Relaxed structures: YMn4Si2

One point defect at a time was put into YMn4Si2: Mn-on-Si antisite; Si-on-Mn antisite (6-fold site); Y interstitial. The perfect cell has 28 atoms. Its lattice was held, and the atoms relaxed.

YMn4Si2 (Cmmm), relaxed in PBEsol:
{"group": "Cmmm", "cell": {"a": 3.833, "b": 12.907, "c": 3.812}, "sites": [["Mn", "4i", 0, 0.299, 0], ["Mn", "4j", 0, 0.2008, 0.5], ["Si", "4j", 0, 0.4055, 0.5], ["Y", "2a", 0, 0, 0]]}

A neutral Mn-on-Si antisite in YMn4Si2 (Cmmm), 28-atom cell, relaxed in r2SCAN:
28
Lattice="-7.7258 0 0 1.9315 -6.456 3.8398 1.9315 6.456 3.8398" pbc="T T T"
Mn -3.889 -2.554 1.922
Mn 0.026 -2.554 1.918
Mn -5.794 -1.339 1.92
Si -1.931 -1.224 1.92
Si -5.794 1.147 1.92
Si -1.931 1.251 1.92
Mn -3.877 2.598 1.907
Mn 0.014 2.598 1.932
Y -5.784 -6.446 3.842
Y -1.94 -6.439 3.841
Mn -3.882 -3.845 3.838
Mn 0.02 -3.834 3.834
Mn -5.792 -2.564 3.84
Mn -1.935 -2.61 3.815
Y -3.873 0.01 3.837
Y 0.008 0.017 3.838
Mn -5.775 2.611 3.842
Mn -1.951 2.622 3.846
Mn -3.865 3.892 3.84
Mn 0.003 3.846 3.864
Si -1.928 -1.235 5.741
Mn -3.863 -2.614 5.76
Mn 0 -2.602 5.76
Si 1.928 -1.235 5.778
Si -1.921 1.232 5.754
Si 1.921 1.232 5.765
Mn -3.863 2.54 5.76
Mn 0 2.591 5.76

A neutral Mn-on-Si antisite in YMn4Si2 (Cmmm), 28-atom cell, relaxed in PBEsol:
28
Lattice="-7.6669 0 0 1.9167 -6.4533 3.8124 1.9167 6.4533 3.8124" pbc="T T T"
Mn -3.86 -2.542 1.907
Mn 0.027 -2.542 1.905
Mn -5.75 -1.318 1.906
Si -1.917 -1.211 1.906
Si -5.75 1.138 1.906
Si -1.917 1.239 1.906
Mn -3.847 2.59 1.897
Mn 0.013 2.59 1.915
Y -5.741 -6.448 3.814
Y -1.924 -6.44 3.814
Mn -3.852 -3.853 3.809
Mn 0.019 -3.841 3.805
Mn -5.748 -2.553 3.809
Mn -1.92 -2.604 3.789
Y -3.843 0.006 3.81
Y 0.008 0.014 3.811
Mn -5.732 2.6 3.816
Mn -1.936 2.612 3.82
Mn 0.004 3.849 3.836
Mn -3.836 3.9 3.816
Mn -3.833 -2.605 5.719
Mn 0 -2.596 5.719
Si -1.914 -1.224 5.7
Si 1.914 -1.224 5.738
Si -1.908 1.219 5.713
Si 1.908 1.219 5.724
Mn -3.833 2.537 5.719
Mn 0 2.58 5.719

A neutral Si-on-Mn antisite (6-fold site) in YMn4Si2 (Cmmm), 28-atom cell, spin-polarized, relaxed in r2SCAN (doubtful):
28
Lattice="-7.7258 0 0 1.9315 -6.456 3.8398 1.9315 6.456 3.8398" pbc="T T T"
Mn -3.877 -2.484 1.9
Mn 0.014 -2.485 1.902
Si -1.93 -1.185 1.911
Si -5.799 1.201 1.908
Si -1.926 1.185 1.907
Mn -3.859 2.471 1.901
Mn -0.003 2.494 1.917
Si -5.797 -1.159 1.952
Mn -3.863 -3.923 3.84
Mn 0 -3.93 3.84
Mn -1.927 -2.505 3.835
Mn 1.927 -2.505 3.845
Y -3.863 -0.03 3.84
Y 0 -0.017 3.84
Mn -5.789 2.495 3.845
Mn -1.936 2.495 3.834
Mn 0 3.927 3.84
Si -3.863 3.952 3.84
Y -5.789 6.439 3.843
Y -1.937 6.439 3.837
Si -1.929 -1.159 5.727
Mn -3.849 -2.484 5.78
Mn -0.014 -2.485 5.778
Si 1.93 -1.185 5.769
Si -1.926 1.201 5.772
Si 1.926 1.185 5.772
Mn -3.866 2.471 5.779
Mn 0.003 2.494 5.763

A neutral Si-on-Mn antisite (6-fold site) in YMn4Si2 (Cmmm), 28-atom cell, spin-polarized, relaxed in PBEsol:
28
Lattice="-7.6669 0 0 1.9167 -6.4533 3.8124 1.9167 6.4533 3.8124" pbc="T T T"
Mn -3.848 -2.582 1.894
Mn 0.014 -2.589 1.894
Si -1.913 -1.226 1.897
Si -5.753 1.225 1.902
Si -1.914 1.211 1.9
Mn -3.834 2.543 1.875
Mn 0.001 2.572 1.905
Si -5.755 -1.185 2.002
Y -1.914 -6.435 3.81
Y 1.914 -6.435 3.815
Mn -3.833 -3.872 3.812
Mn 0 -3.872 3.812
Mn -1.918 -2.593 3.791
Mn 1.918 -2.593 3.834
Y -3.833 0 3.812
Y 0 0.023 3.812
Mn -1.882 2.576 3.807
Mn 1.882 2.576 3.818
Si -3.833 3.908 3.812
Mn 0 3.873 3.812
Si -1.912 -1.185 5.623
Mn -3.819 -2.582 5.731
Mn -0.014 -2.589 5.731
Si 1.913 -1.226 5.727
Si -1.914 1.225 5.723
Si 1.914 1.211 5.724
Mn -0.001 2.572 5.719
Mn -3.833 2.543 5.75

A neutral Y interstitial in YMn4Si2 (Cmmm), 28-atom cell, relaxed in r2SCAN:
{"group": "C2/m", "cell": {"a": 8.596, "b": 12.912, "c": 7.726, "beta": 116.7}, "sites": [["Mn", "4g", 0, 0.1978, 0], ["Mn", "4h", 0, 0.1947, 0.5], ["Mn", "8j", 0.0047, 0.2946, 0.7656], ["Mn", "8j", 0.2393, 0.2041, 0.3686], ["Mn", "8j", 0.2492, 0.3013, 0.1232], ["Si", "8j", 0.2448, 0.0947, 0.1162], ["Si", "8j", 0.2464, 0.0952, 0.6304], ["Y", "2b", 0, 0.5, 0], ["Y", "4h", 0, 0.4083, 0.5], ["Y", "4i", 0.0068, 0, 0.2537]]}

A neutral Y interstitial in YMn4Si2 (Cmmm), 28-atom cell, relaxed in PBEsol:
{"group": "C2/m", "cell": {"a": 8.534, "b": 12.907, "c": 7.667, "beta": 116.69}, "sites": [["Mn", "4g", 0, 0.3046, 0], ["Mn", "4h", 0, 0.3027, 0.5], ["Mn", "8j", 0.0041, 0.2043, 0.266], ["Mn", "8j", 0.2389, 0.2965, 0.8682], ["Mn", "8j", 0.2496, 0.1983, 0.6231], ["Si", "8j", 0.2445, 0.4063, 0.6159], ["Si", "8j", 0.2457, 0.4055, 0.1302], ["Y", "2c", 0, 0, 0.5], ["Y", "4g", 0, 0.0913, 0], ["Y", "4i", 0.0069, 0.5, 0.7538]]}
